Relaxed structures from a DFT study of these cases:
- an O vacancy near the interface of amorphous HfO2 on amorphous InGaZnO4
- an O vacancy with added H near the interface of amorphous HfO2 on amorphous InGaZnO4

They can include metastable forms and reference structures, such as a clean host or a free molecule. Learned potentials proposed many of the starting structures, and made any amorphous part.

A periodic cell (Ga20HHf40In20O159Zn20, charge +1), relaxed in r2SCAN:
260
Lattice="11 0 0 0 11 0 0 0 26.3517" pbc="T T T"
O 7.905 1.033 0.012
O 6.105 8.386 0.07
In 1.753 9.323 0.238
O 5.21 0.071 0.448
O 4.413 5.715 0.454
Ga 0.9 4.351 0.721
O 3.472 8.277 0.68
In 9.523 2.188 0.888
O 10.404 5.61 0.901
Zn 5.271 2.018 0.995
O 0.236 7.984 1.111
O 7.641 9.786 1.519
Zn 7.016 7.522 1.599
O 7.21 5.439 1.712
In 4.861 9.582 1.837
O 0.771 10.312 1.834
In 1.909 1.054 1.931
In 9.719 9.6 1.853
O 0.804 2.865 1.993
O 1.875 5.387 1.974
Zn 7.301 0.6 2.072
O 3.7 2.151 2.189
In 3.67 6.606 2.246
O 6.69 2.433 2.313
Ga 9.021 5.523 2.254
O 8.828 7.479 2.285
Ga 0.672 6.777 2.459
O 9.297 0.839 2.608
O 9.255 3.664 2.648
O 5.401 7.766 2.776
O 3.22 10.452 2.841
Zn 2.966 3.772 2.879
Zn 6.221 4.203 2.909
O 1.999 7.838 3.122
O 4.529 4.867 3.445
O 5.868 10.881 3.387
O 10.484 5.943 3.639
Ga 1.616 9.621 3.571
Zn 4.251 0.946 3.724
In 0.132 3.859 3.799
Zn 8.171 2.474 3.866
O 10.377 9.311 3.91
O 1.244 0.636 4.086
O 7.704 6.012 4.53
In 9.162 7.626 4.509
In 10.21 0.397 4.581
O 2.025 4.014 4.574
In 5.837 7.22 4.757
Ga 6.86 10.41 4.836
O 3.715 6.829 4.893
O 6.768 3.303 5.007
O 7.337 8.689 4.963
O 8.181 0.725 5.197
O 10.208 2.639 5.183
O 3.755 1.744 5.392
O 2.083 9.438 5.425
In 3.691 4.814 5.527
Ga 7.286 4.829 5.886
In 2.039 0.629 6.079
Zn 5.431 2.195 6.085
Ga 3.029 8.006 6.081
O 5.985 0.118 6.312
O 5.662 5.63 6.301
O 9.953 7.524 6.457
O 10.976 10.735 6.465
O 4.784 8.482 6.668
Zn 0.436 8.79 6.733
Ga 10.65 3.049 6.934
Ga 7.749 1.017 7.067
O 0.104 4.766 7.372
O 8.353 4.9 7.387
O 1.866 7.406 7.355
Ga 4.891 10.153 7.438
O 3.325 4.466 7.546
O 1.021 1.917 7.58
Ga 9.79 6.091 7.552
O 6.485 2.28 7.702
Zn 5.57 6.981 7.714
O 3.154 10.716 7.694
O 9.207 2.172 7.753
Zn 1.777 5.583 8.035
O 8.438 10.595 8.009
In 10.395 0.358 8.39
O 7.178 7.303 8.687
O 0.637 9.509 8.789
In 7.835 3.481 8.954
O 5.713 10.4 9.041
Zn 2.073 2.222 9.125
Ga 4.22 4.519 9.235
O 4.51 6.446 9.225
In 7.537 9.228 9.248
Ga 2.396 10.006 9.249
O 10.259 6.641 9.295
Zn 5.51 1.362 9.444
O 3.961 2.657 9.548
O 6.077 4.482 10.012
Ga 10.86 8.323 9.969
O 2.412 5.357 10.065
O 3.583 8.892 10.097
O 2.174 0.46 10.283
O 10.128 0.881 10.331
O 7.15 1.988 10.293
Ga 3.183 7.089 10.506
O 9.288 9.079 10.519
O 9.073 3.916 10.61
In 6.322 6.594 10.562
Ga 9.576 5.629 10.741
O 1.361 2.702 10.912
O 1.278 7.783 11.081
O 6.483 8.777 11.114
Ga 4.905 9.813 11.165
O 5.048 0.642 11.339
In 8.416 0.82 11.386
H 0.697 6.501 11.444
O 8.198 6.506 11.511
Zn 0.618 0.788 11.553
In 3.393 1.825 11.573
Ga 1.692 4.333 11.59
Zn 6.558 3.326 11.692
O 0.23 5.611 11.741
O 4.517 6.717 11.86
O 3.445 3.906 12.143
In 8.525 8.43 12.395
O 0.37 10.079 12.58
Ga 4.398 5.231 12.905
O 4.24 9.434 12.88
O 7.64 2.11 12.954
Ga 1.033 8.437 12.987
O 8.164 10.527 12.962
In 9.318 3.503 13.084
O 10.572 1.651 13.238
O 6.009 4.38 13.207
O 2.543 1.085 13.34
O 2.025 6.785 13.45
O 10.382 7.566 13.388
O 1.149 3.997 13.555
Zn 5.565 8.426 13.711
Zn 10.098 10.749 13.835
O 7.295 7.863 13.914
Hf 0.285 5.8 14.079
Zn 3.201 10.41 14.132
Hf 1.252 2.164 14.41
Hf 7.27 0.914 14.627
O 4.187 5.523 14.761
O 1.857 8.895 14.758
O 5.544 2.237 15.134
Zn 8.216 6.878 15.178
Hf 5.679 4.238 15.317
Hf 3.025 7.198 15.271
O 8.808 10.829 15.395
O 4.765 8.206 15.495
O 0.528 0.305 15.553
O 9.87 5.877 15.555
O 8.327 2.339 15.682
O 7.365 5.137 15.736
O 5.928 10.786 15.712
O 1.472 5.878 15.834
O 2.704 2.596 15.873
O 10.964 2.781 15.968
O 3.172 10.767 16.063
Hf 9.168 4.15 16.343
Hf 9.864 1.093 16.531
Hf 4.41 1.251 16.544
Hf 1.319 9.765 16.656
O 7.617 7.813 16.828
Hf 5.98 9.102 16.968
O 10.776 8.199 17.128
O 2.474 7.878 17.174
O 5.389 4.3 17.346
Hf 1.686 3.304 17.515
O 10.904 4.477 17.6
Hf 0.789 6.527 17.67
O 10.2 10.582 17.882
O 5.81 1.483 18.008
O 8.334 4.606 18.06
O 5.213 7.483 18.061
Hf 6.71 6.024 18.193
Hf 9.006 8.681 18.196
O 9.333 2.094 18.253
O 3.396 2.243 18.278
O 7.451 10.007 18.28
O 2.062 10.27 18.389
O 4.856 10.037 18.475
O 2.161 5.094 18.599
O 0.912 1.98 18.755
Hf 3.539 8.5 19.035
Hf 5.172 3.205 19.146
O 8.111 7.117 19.221
Hf 9.905 3.879 19.361
O 10.626 6.04 19.406
Hf 9.835 0.602 19.638
O 1.632 7.667 19.591
Hf 6.264 0.245 19.674
Hf 2.548 0.802 19.719
O 5.853 5.223 19.764
O 10.005 8.748 19.981
O 6.809 2.454 20.145
O 4.53 1.252 20.363
Hf 1.466 5.719 20.483
O 8.193 0.028 20.614
O 8.678 4.785 20.614
O 2.971 9.882 20.606
O 0.526 0.149 20.657
O 4.238 7.569 20.679
O 9.698 2.276 20.806
O 4.123 3.825 20.802
O 0.497 4.022 20.785
Hf 9.29 6.721 20.961
Hf 0.778 9.081 21.064
O 2.267 1.968 21.406
O 6.004 9.969 21.413
Hf 4.703 5.7 21.642
Hf 7.507 3.523 21.705
O 0.235 7.004 21.78
O 7.879 7.85 21.828
Hf 0.402 2.256 21.944
O 2.598 5.934 22.077
Hf 4.128 2.319 22.332
O 6.557 5.201 22.313
Hf 4.189 9.208 22.274
Hf 7.911 9.795 22.318
O 10.122 9.541 22.519
O 2.102 8.686 22.598
O 4.036 0.199 22.832
O 6.162 2.388 22.846
O 9.018 5.763 22.909
O 5.122 7.396 23.099
O 4.195 4.272 23.232
O 8.684 2.977 23.258
O 0.634 0.818 23.465
Hf 1.546 6.987 23.526
O 0.417 3.415 23.555
Hf 7.273 6.754 23.578
O 8.547 0.166 23.89
O 7.32 8.803 24.067
O 3.268 2.098 24.283
Hf 9.694 4.446 24.377
Hf 10.388 10.431 24.358
O 6.136 0.305 24.547
O 3.966 9.253 24.51
Hf 7.301 2.011 24.581
O 0.112 6.026 24.646
O 2.973 6.329 24.734
Hf 4.136 0.233 24.869
O 5.911 5.836 24.888
O 0.628 8.63 24.877
Hf 1.221 2.05 25.041
Hf 4.035 4.35 25.204
O 8.483 6.337 25.308
Hf 4.599 7.411 25.351
O 8.262 3.596 25.65
O 5.591 3.038 25.705
Hf 7.271 10.027 25.778
O 10.789 0.799 25.905
O 10.762 3.348 25.939
Hf 10.155 7.289 25.891
O 9.308 9.272 25.877
O 2.289 3.679 26.015
O 2.395 0.395 26.112
Zn 6.908 4.876 26.254

A periodic cell (Ga20HHf40In20O159Zn20, charge +1), relaxed in r2SCAN:
260
Lattice="11 0 0 0 11 0 0 0 26.3517" pbc="T T T"
O 7.899 1.03 0.018
O 6.109 8.386 0.069
In 1.761 9.323 0.235
O 5.215 0.069 0.446
O 4.421 5.715 0.455
Ga 0.901 4.362 0.72
O 3.479 8.278 0.684
In 9.505 2.199 0.891
O 10.398 5.609 0.896
Zn 5.284 2.013 0.998
O 0.254 7.981 1.111
O 7.646 9.784 1.521
Zn 7.042 7.544 1.597
O 7.222 5.452 1.726
In 4.87 9.586 1.838
O 0.779 10.314 1.832
In 1.913 1.061 1.927
In 9.727 9.605 1.858
O 0.835 2.888 2.003
O 1.888 5.41 1.956
Zn 7.311 0.593 2.09
O 3.709 2.155 2.179
In 3.688 6.616 2.249
O 6.706 2.428 2.316
Ga 9.033 5.534 2.268
O 8.851 7.491 2.29
Ga 0.693 6.789 2.467
O 9.307 0.837 2.609
O 9.268 3.67 2.654
O 5.426 7.774 2.766
O 3.228 10.465 2.828
Zn 2.958 3.777 2.851
Zn 6.243 4.197 2.91
O 2.013 7.849 3.139
O 4.541 4.861 3.416
O 5.877 10.877 3.401
O 10.504 5.952 3.641
Ga 1.627 9.637 3.566
Zn 4.263 0.955 3.713
In 0.145 3.866 3.806
Zn 8.191 2.481 3.883
O 10.404 9.315 3.916
O 1.248 0.657 4.077
O 7.753 6.02 4.529
In 9.204 7.633 4.533
In 10.22 0.4 4.588
O 2.042 4.05 4.559
In 5.893 7.238 4.737
O 3.775 6.86 4.86
Ga 6.869 10.422 4.857
O 6.778 3.329 5.001
O 7.377 8.706 4.967
O 8.191 0.74 5.206
O 10.205 2.646 5.179
O 3.774 1.761 5.377
O 2.135 9.483 5.409
In 3.743 4.834 5.468
Ga 7.319 4.846 5.889
Ga 3.076 8.043 6.038
In 2.066 0.639 6.065
Zn 5.444 2.21 6.085
O 6.001 0.135 6.333
O 5.704 5.668 6.289
O 9.969 7.526 6.496
O 0 10.73 6.462
O 4.808 8.532 6.667
Zn 0.462 8.792 6.748
Ga 10.654 3.052 6.929
Ga 7.753 1.028 7.083
O 1.897 7.417 7.279
O 0.116 4.77 7.351
O 8.377 4.902 7.397
O 1.035 1.923 7.547
O 3.379 4.456 7.471
Ga 4.904 10.184 7.481
Ga 9.805 6.097 7.601
O 6.493 2.306 7.703
Zn 5.622 7.041 7.688
O 3.172 10.779 7.723
O 9.224 2.178 7.768
Zn 1.812 5.59 7.899
O 8.468 10.6 7.994
In 10.421 0.346 8.39
O 7.228 7.328 8.673
O 0.654 9.487 8.784
In 7.859 3.493 8.959
Zn 2.107 2.208 9.073
Ga 4.291 4.572 9.126
O 5.77 10.454 9.06
O 4.542 6.486 9.179
In 7.597 9.244 9.256
Ga 2.396 10.023 9.265
O 10.304 6.577 9.358
Zn 5.496 1.419 9.461
O 3.955 2.748 9.58
O 6.099 4.511 9.946
O 2.406 5.46 9.885
Ga 10.934 8.261 10
O 3.681 8.945 10.003
O 2.154 0.486 10.29
O 10.135 0.871 10.331
O 7.156 1.993 10.287
In 6.34 6.613 10.532
Ga 3.188 7.169 10.454
O 9.352 9.038 10.52
O 8.972 3.922 10.707
O 1.338 2.757 10.81
Ga 9.61 5.614 10.85
O 1.433 7.927 11.049
O 6.52 8.806 11.099
Ga 4.951 9.878 11.115
Ga 1.57 4.49 11.216
O 4.98 0.718 11.323
In 8.427 0.85 11.391
O 8.182 6.498 11.539
Zn 0.613 0.736 11.559
In 3.329 1.93 11.573
Zn 6.633 3.36 11.666
O 4.51 6.721 11.796
O 0.123 5.362 11.918
O 3.111 4.045 12.263
In 8.53 8.427 12.381
O 0.394 10.066 12.632
O 4.296 9.449 12.828
Ga 4.306 5.277 12.872
Ga 1.071 8.383 12.909
O 8.155 10.532 12.941
O 7.663 2.122 12.975
In 9.392 3.46 13.132
O 5.835 4.285 13.126
O 10.612 1.608 13.242
O 2.575 1.095 13.334
O 2.047 6.719 13.445
O 10.398 7.565 13.358
H 2.112 3.983 13.484
Zn 5.587 8.443 13.704
Zn 10.051 10.68 13.836
O 1.226 3.88 13.94
O 7.321 7.907 13.938
Hf 0.259 5.812 14.047
Zn 3.232 10.373 14.078
Hf 7.243 0.903 14.624
Hf 1.231 1.892 14.56
O 4.188 5.514 14.748
O 1.892 8.86 14.714
O 5.508 2.207 15.152
Zn 8.194 6.855 15.184
Hf 5.67 4.208 15.284
Hf 3.022 7.171 15.263
O 8.759 10.791 15.393
O 7.408 5.034 15.528
O 4.769 8.188 15.477
O 0.436 0.204 15.598
O 9.877 5.902 15.558
O 8.279 2.291 15.723
O 5.901 10.77 15.72
O 1.464 5.909 15.839
O 2.688 2.502 15.937
O 10.919 2.675 16.041
O 3.134 10.755 16.007
Hf 9.175 4.135 16.286
Hf 9.768 1.049 16.59
Hf 4.404 1.202 16.572
Hf 1.363 9.698 16.642
O 7.592 7.762 16.851
Hf 5.959 9.08 16.965
O 10.77 8.219 17.149
O 2.477 7.881 17.175
O 5.437 4.329 17.328
Hf 1.664 3.282 17.543
O 10.898 4.471 17.578
Hf 0.764 6.517 17.654
O 5.813 1.49 18.021
O 8.319 4.651 17.984
O 10.067 10.578 17.967
O 5.186 7.495 18.08
Hf 6.689 6.04 18.234
Hf 8.983 8.676 18.224
O 9.291 2.105 18.299
O 3.391 2.247 18.314
O 7.389 9.963 18.299
O 4.798 10.067 18.425
O 2.024 10.299 18.373
O 2.143 5.093 18.598
O 0.888 1.989 18.805
Hf 3.522 8.503 19.048
Hf 5.171 3.211 19.146
Hf 9.874 3.9 19.343
O 8.075 7.128 19.26
O 10.602 6.038 19.394
O 1.618 7.673 19.593
Hf 6.244 0.24 19.678
Hf 9.814 0.634 19.692
Hf 2.534 0.802 19.739
O 5.812 5.238 19.779
O 9.988 8.708 20.007
O 6.795 2.462 20.159
O 4.524 1.237 20.377
Hf 1.452 5.728 20.477
O 8.17 0.026 20.626
O 8.625 4.797 20.57
O 2.958 9.884 20.602
O 0.513 0.148 20.68
O 4.222 7.572 20.69
O 4.122 3.811 20.808
O 0.467 4.038 20.776
O 9.656 2.318 20.852
Hf 9.281 6.716 20.965
Hf 0.755 9.078 21.075
O 2.258 1.977 21.42
O 5.991 9.951 21.413
Hf 7.532 3.509 21.721
Hf 4.695 5.689 21.652
O 0.227 6.996 21.786
O 7.879 7.842 21.848
Hf 0.395 2.289 21.956
O 2.587 5.921 22.074
Hf 4.13 2.313 22.335
O 6.553 5.187 22.315
Hf 4.179 9.198 22.278
Hf 7.897 9.787 22.334
O 10.113 9.54 22.526
O 2.093 8.679 22.598
O 4.027 0.191 22.834
O 6.166 2.387 22.85
O 9.011 5.725 22.897
O 5.119 7.387 23.103
O 4.192 4.269 23.236
O 8.681 2.969 23.303
O 0.616 0.834 23.469
Hf 1.544 6.978 23.527
O 0.421 3.435 23.565
Hf 7.27 6.739 23.576
O 8.538 0.148 23.905
O 7.307 8.793 24.074
O 3.268 2.095 24.287
Hf 9.685 4.452 24.405
Hf 10.385 10.434 24.365
O 6.132 0.304 24.544
O 3.959 9.247 24.513
Hf 7.284 2.02 24.603
O 0.11 6.03 24.65
O 2.975 6.326 24.736
Hf 4.134 0.23 24.869
O 5.913 5.829 24.89
O 0.627 8.631 24.88
Hf 1.219 2.049 25.046
Hf 4.035 4.35 25.208
O 8.491 6.329 25.297
Hf 4.603 7.409 25.354
O 5.592 3.033 25.706
O 8.26 3.598 25.689
Hf 7.271 10.028 25.777
O 10.788 0.799 25.913
O 10.764 3.343 25.948
Hf 10.159 7.294 25.899
O 9.308 9.269 25.883
O 2.289 3.683 26.015
O 2.394 0.395 26.11
Zn 6.908 4.893 26.27

A periodic cell (Ga20HHf40In20O159Zn20, charge +3), relaxed in HSE06:
260
Lattice="11 0 0 0 11 0 0 0 26.3517" pbc="T T T"
O 8.021 1.077 0.048
O 6.147 8.413 0.128
In 1.788 9.305 0.294
O 4.405 5.748 0.442
O 5.288 0.069 0.484
Ga 0.886 4.293 0.722
O 3.52 8.293 0.671
O 10.4 5.549 0.78
Zn 5.265 2.009 1.018
In 9.696 2.033 0.982
O 0.266 7.91 1.121
O 7.777 9.816 1.507
O 7.244 5.39 1.61
Zn 6.993 7.417 1.592
In 4.923 9.563 1.84
In 9.769 9.43 1.887
O 0.793 10.255 1.899
In 1.951 1.006 1.952
O 0.775 2.778 1.975
O 1.863 5.334 1.987
Zn 7.327 0.602 2.079
O 3.688 2.139 2.229
Ga 9.056 5.485 2.163
In 3.676 6.604 2.198
O 8.808 7.41 2.293
O 6.626 2.409 2.411
Ga 0.723 6.759 2.505
O 9.294 3.67 2.605
O 9.259 0.931 2.772
Zn 6.225 4.231 2.841
O 5.395 7.731 2.788
O 3.279 10.437 2.837
Zn 3.018 3.779 2.905
O 2.064 7.815 3.12
O 5.935 10.818 3.423
O 4.558 4.912 3.474
O 10.501 5.914 3.607
Ga 1.725 9.606 3.592
Zn 4.331 0.934 3.716
Zn 8.213 2.482 3.833
In 0.146 3.833 3.771
O 10.303 9.245 3.945
O 1.262 0.588 4.105
O 7.633 5.937 4.476
In 9.107 7.547 4.51
In 10.23 0.331 4.609
O 2.032 3.981 4.579
In 5.789 7.122 4.754
Ga 6.883 10.304 4.885
O 3.698 6.821 5.01
O 7.279 8.563 5.032
O 6.886 3.182 5.114
O 10.243 2.662 5.189
O 8.25 0.511 5.353
O 3.819 1.691 5.412
O 2.128 9.436 5.438
In 3.643 4.815 5.558
Ga 7.287 4.792 5.866
In 2.078 0.622 6.069
Zn 5.533 2.075 6.064
Ga 3.016 8.013 6.182
O 5.654 5.55 6.354
O 9.923 7.508 6.45
O 6.021 10.989 6.387
O 0.008 10.735 6.503
Zn 0.387 8.798 6.738
O 4.739 8.425 6.844
Ga 10.683 3.108 6.912
Ga 7.791 0.855 7.144
O 8.425 4.895 7.305
O 1.792 7.476 7.416
O 0.109 4.786 7.537
Ga 4.862 10.118 7.523
O 1.044 1.953 7.567
O 3.273 4.53 7.587
Ga 9.807 6.122 7.596
O 9.273 2.143 7.739
O 3.147 10.757 7.727
O 6.523 2.12 7.755
Zn 5.511 6.891 7.806
Zn 1.768 5.685 8.208
In 10.504 0.471 8.412
O 8.493 10.662 8.377
In 7.883 3.432 8.775
O 7.132 7.185 8.803
O 0.563 9.646 8.89
Zn 2.118 2.379 9.065
Ga 4.43 4.465 9.06
O 5.746 10.373 9.103
In 7.473 9.089 9.282
Ga 2.354 10.075 9.273
O 4.489 6.337 9.403
O 10.13 6.856 9.352
Zn 5.649 1.412 9.469
O 3.982 2.717 9.533
O 6.22 4.388 9.655
O 3.603 8.949 9.982
Ga 10.796 8.483 10.107
O 2.111 5.731 10.194
O 2.177 0.592 10.276
O 7.428 1.9 10.34
O 9.001 4.091 10.417
O 10.309 1.082 10.458
Ga 3.061 7.265 10.622
In 6.258 6.475 10.668
O 9.153 9.244 10.685
O 1.341 3.047 10.785
Ga 9.519 5.822 10.768
Ga 4.906 9.942 11.048
In 8.501 0.347 11.11
O 1.282 8.168 11.133
O 6.422 8.784 11.185
O 5.069 0.78 11.253
In 3.432 1.952 11.533
In 10.383 2.971 11.517
Zn 6.802 3.338 11.515
Zn 0.886 0.457 11.721
Ga 1.752 4.646 11.658
O 8.17 6.621 11.664
O 10.833 5.172 11.879
O 4.327 6.899 12.008
O 3.479 3.99 12.108
O 6.177 5.01 12.314
O 0.043 10.027 12.598
In 8.391 8.534 12.669
O 4.13 9.642 12.708
Ga 4.45 5.281 12.904
Ga 0.859 8.409 12.975
O 8.049 10.712 13.001
O 2.399 1.107 13.149
O 10.63 1.826 13.217
O 7.207 2.424 13.23
O 1.81 6.682 13.322
Zn 5.263 8.245 13.281
O 10.222 7.555 13.358
O 1.152 4.021 13.547
Zn 7.422 5.884 13.677
H 7.037 3.206 13.82
Hf 10.997 5.713 13.923
Zn 10.131 10.97 13.939
O 6.986 7.771 14.002
Zn 3.108 10.425 14.059
Hf 1.39 2.285 14.482
O 9.166 5.218 14.541
Hf 7.296 0.917 14.694
O 4.023 5.403 14.701
O 1.696 8.86 14.658
O 6.687 4.461 14.879
Hf 2.703 7.077 15.14
O 4.44 8.061 15.117
O 0.556 0.39 15.397
O 5.591 2.018 15.508
O 8.893 10.96 15.461
O 3.035 2.922 15.591
O 6.067 10.541 15.582
O 8.443 2.385 15.743
O 1.013 5.899 15.709
Hf 4.956 3.925 15.804
O 3.063 10.777 15.943
Hf 8.38 4.306 16.146
O 0.505 2.767 16.297
Hf 5.78 8.704 16.417
Hf 10.032 1.281 16.569
Hf 1.251 9.811 16.638
Hf 4.679 0.661 16.817
O 7.477 7.919 17.045
O 2.252 7.813 17.059
O 10.595 8.216 17.098
O 6.826 4.752 17.362
O 9.928 4.851 17.367
Hf 2.183 3.223 17.519
O 4.231 4.024 17.65
Hf 0.499 6.495 17.564
O 4.973 7.342 17.828
O 10.504 10.702 17.762
O 4.904 9.869 17.886
O 3.368 1.675 18.146
O 5.94 1.443 18.223
Hf 8.964 8.832 18.191
O 9.427 2.074 18.319
O 2.128 10.186 18.365
O 1.768 5.027 18.454
Hf 6.59 6.361 18.484
O 7.979 10.517 18.693
Hf 3.482 8.522 18.925
O 1.068 2.349 18.96
Hf 10.298 3.737 19.243
Hf 5.217 3.173 19.298
O 8.207 7.239 19.331
O 10.672 6.048 19.409
O 1.656 7.73 19.63
Hf 9.78 0.46 19.663
Hf 2.569 0.759 19.807
O 5.742 5.216 19.818
O 10.014 9.133 19.915
Hf 6.545 0.448 19.974
O 8.695 4.613 20.178
O 6.928 2.515 20.26
O 4.63 1.351 20.433
Hf 1.498 5.789 20.447
O 4.317 7.557 20.543
O 3.284 9.937 20.488
O 0.621 0.144 20.63
O 9.863 2.248 20.732
O 4.048 3.803 20.816
O 0.499 4.137 20.933
Hf 9.328 6.436 20.933
O 8.3 0.254 21.076
Hf 0.711 9.091 21.075
O 6.161 9.896 21.391
O 2.345 1.916 21.515
Hf 4.722 5.69 21.655
O 0.219 7.008 21.737
Hf 7.808 3.559 21.764
O 8.145 7.725 21.933
Hf 0.462 2.253 21.977
O 2.638 5.976 22.042
O 6.621 5.182 22.238
Hf 4.304 9.199 22.204
Hf 4.215 2.324 22.387
Hf 8.042 9.688 22.404
O 2.178 8.717 22.492
O 10.221 9.495 22.577
O 9.025 5.295 22.67
O 4.192 0.189 22.833
O 6.35 2.454 22.875
O 5.19 7.359 23.006
O 9.005 2.719 23.214
O 4.252 4.265 23.246
O 0.665 0.792 23.498
Hf 7.289 6.674 23.542
Hf 1.634 7.029 23.485
O 0.598 3.38 23.613
O 8.621 0.02 24.026
O 7.281 8.741 24.084
O 3.345 2.049 24.327
Hf 9.817 4.356 24.348
Hf 10.511 10.373 24.422
Hf 7.523 1.906 24.495
O 0.188 6.008 24.518
O 4.058 9.226 24.457
O 6.224 0.313 24.595
O 3.034 6.374 24.706
Hf 4.23 0.189 24.878
O 5.953 5.881 24.904
O 0.741 8.605 24.898
Hf 1.307 1.997 25.055
O 8.644 6.318 25.056
Hf 4.015 4.377 25.221
O 8.207 3.644 25.381
Hf 4.664 7.44 25.351
O 5.521 3.147 25.843
Hf 10.247 7.229 25.816
Hf 7.373 10.008 25.793
O 10.75 3.235 25.943
O 9.382 9.167 25.863
O 10.918 0.692 25.974
O 2.286 3.671 26.026
O 2.486 0.328 26.145
Zn 6.831 4.704 26.212
